Relaxed point defects in CdTe (P63mc)

Each is one defect in a periodic cell, named by the atoms that it adds and removes. Nearby atoms may have rearranged, and its site needn't be the most stable one. Unless it was free, the lattice is the bulk crystal's, which may come from another functional.

One interstitial Cd atom (Cd25Te24, charge +2), relaxed in r2SCAN:
49
Lattice="9.2635 0 -7.5962 -4.6318 8.0225 -7.5962 4.6318 8.0225 7.5962" pbc="T T T"
Cd 4.694 8.09 -13.725
Cd 4.704 5.272 -11.29
Te 4.596 5.273 -8.492
Te 2.234 9.325 -8.494
Te 6.902 9.331 -8.502
Cd 9.179 2.803 -7.695
Cd 2.315 6.659 -7.567
Cd 6.862 6.659 -7.567
Cd 4.566 10.615 -7.575
Cd 9.229 10.628 -7.555
Cd -0.087 10.65 -7.542
Te 9.295 2.694 -4.752
Te -2.304 6.736 -4.755
Te 4.714 10.719 -4.753
Te 7.077 14.78 -4.772
Te 4.634 2.716 -4.712
Te 6.962 6.703 -4.741
Te 2.387 6.767 -4.743
Te 0.069 10.741 -4.72
Te 9.316 10.686 -4.724
Cd 2.331 1.384 -3.777
Cd 0.181 5.342 -3.818
Cd 4.666 5.385 -3.758
Cd 9.323 5.537 -3.78
Cd 2.394 9.431 -3.764
Cd 7.009 9.372 -3.765
Cd 4.584 13.345 -3.799
Cd 0.083 13.412 -3.791
Cd 6.915 1.439 -3.694
Cd -2.195 9.452 -3.698
Te 9.157 5.255 -0.974
Te -0.057 5.426 -0.997
Te 4.694 13.292 -0.976
Te 2.216 1.267 -0.897
Te 4.569 5.278 -0.934
Te 2.276 9.337 -0.942
Te 6.914 9.294 -0.939
Te 11.547 9.3 -0.913
Te -0.033 13.322 -0.93
Cd 11.446 6.558 -0.092
Cd 2.386 14.547 -0.091
Cd 6.861 6.628 -0.001
Cd 2.297 6.666 -0.005
Cd 4.599 10.606 0.003
Cd 9.194 10.614 0.053
Te 2.397 6.709 2.838
Te 7.001 6.747 2.843
Te 4.651 10.724 2.845
Cd 2.373 9.37 3.816

One interstitial Cd atom (Cd25Te24), relaxed in r2SCAN:
49
Lattice="9.2635 0 -7.5962 -4.6318 8.0225 -7.5962 4.6318 8.0225 7.5962" pbc="T T T"
Cd 4.634 8.019 -13.81
Cd 4.696 5.406 -11.395
Te 4.574 5.328 -8.555
Te 2.29 9.316 -8.564
Te 6.885 9.308 -8.558
Cd 9.223 2.625 -7.618
Cd 2.253 6.644 -7.588
Cd 6.886 6.639 -7.591
Cd 9.209 10.604 -7.613
Cd -0.011 10.664 -7.626
Cd 4.58 10.656 -7.595
Cd 6.908 14.669 -7.604
Te 4.725 2.73 -4.788
Te 6.993 6.772 -4.753
Te 0.044 10.704 -4.783
Te 4.643 10.722 -4.753
Te 9.292 10.757 -4.777
Te 9.328 2.847 -4.695
Te -2.147 6.657 -4.685
Te 2.391 6.714 -4.749
Te 6.875 14.681 -4.676
Cd 2.43 1.372 -3.855
Cd 7.027 1.386 -3.809
Cd 4.715 5.397 -3.806
Cd -2.265 9.393 -3.803
Cd 2.355 9.382 -3.791
Cd 6.986 9.44 -3.796
Cd 0.159 5.326 -3.721
Cd 9.307 5.508 -3.725
Cd 4.565 13.357 -3.713
Te 2.335 1.333 -1.03
Te 4.601 5.32 -0.967
Te 2.275 9.295 -0.954
Te 6.887 9.328 -0.959
Te 11.49 9.351 -1.017
Te -0.062 13.256 -1.017
Te -0.032 5.312 -0.898
Te 9.214 5.331 -0.903
Te 4.56 13.316 -0.885
Cd 2.287 6.627 0.02
Cd 6.886 6.655 0.008
Cd 4.568 10.63 0.019
Cd 9.193 10.668 -0.026
Cd 2.234 14.671 -0.023
Te 6.954 6.704 2.84
Te 2.362 6.752 2.847
Te 4.718 10.712 2.846
Cd 2.364 9.438 3.749
Cd 4.65 5.356 3.754

One interstitial Cd atom (Cd25Te24, charge +1, atomic moments summing to 0.6 μB), relaxed in r2SCAN:
49
Lattice="9.2635 0 -7.5962 -4.6318 8.0225 -7.5962 4.6318 8.0225 7.5962" pbc="T T T"
Cd 4.636 8.026 -13.822
Cd 4.695 5.342 -11.345
Te 4.587 5.308 -8.528
Te 2.266 9.319 -8.535
Te 6.903 9.329 -8.541
Cd 9.213 2.727 -7.666
Cd 2.281 6.651 -7.58
Cd 6.876 6.658 -7.585
Cd 4.578 10.63 -7.589
Cd 9.224 10.627 -7.585
Cd -0.038 10.665 -7.589
Te 4.68 2.73 -4.754
Te 2.377 6.739 -4.75
Te 6.979 6.741 -4.754
Te 0.062 10.734 -4.755
Te 4.678 10.72 -4.757
Te 9.31 10.725 -4.75
Te 9.312 2.756 -4.739
Te -2.237 6.706 -4.737
Te 6.963 14.727 -4.731
Cd 2.383 1.383 -3.821
Cd 6.968 1.413 -3.756
Cd 0.139 5.349 -3.786
Cd 4.689 5.4 -3.791
Cd 9.307 5.485 -3.78
Cd -2.222 9.428 -3.763
Cd 2.374 9.404 -3.783
Cd 7 9.411 -3.786
Cd 4.589 13.36 -3.781
Te 2.285 1.309 -0.969
Te 4.582 5.305 -0.959
Te 9.164 5.28 -0.959
Te -0.046 5.378 -0.96
Te 2.274 9.315 -0.953
Te 6.905 9.319 -0.954
Te 11.525 9.324 -0.961
Te -0.049 13.308 -0.963
Te 4.637 13.297 -0.951
Cd 11.456 6.592 -0.061
Cd 2.335 14.613 -0.072
Cd 2.291 6.647 0.007
Cd 6.868 6.65 -0.002
Cd 4.581 10.617 0.005
Cd 9.198 10.648 0.008
Te 2.371 6.725 2.843
Te 6.977 6.729 2.836
Te 4.684 10.724 2.842
Cd 4.681 5.383 3.783
Cd 2.374 9.402 3.782
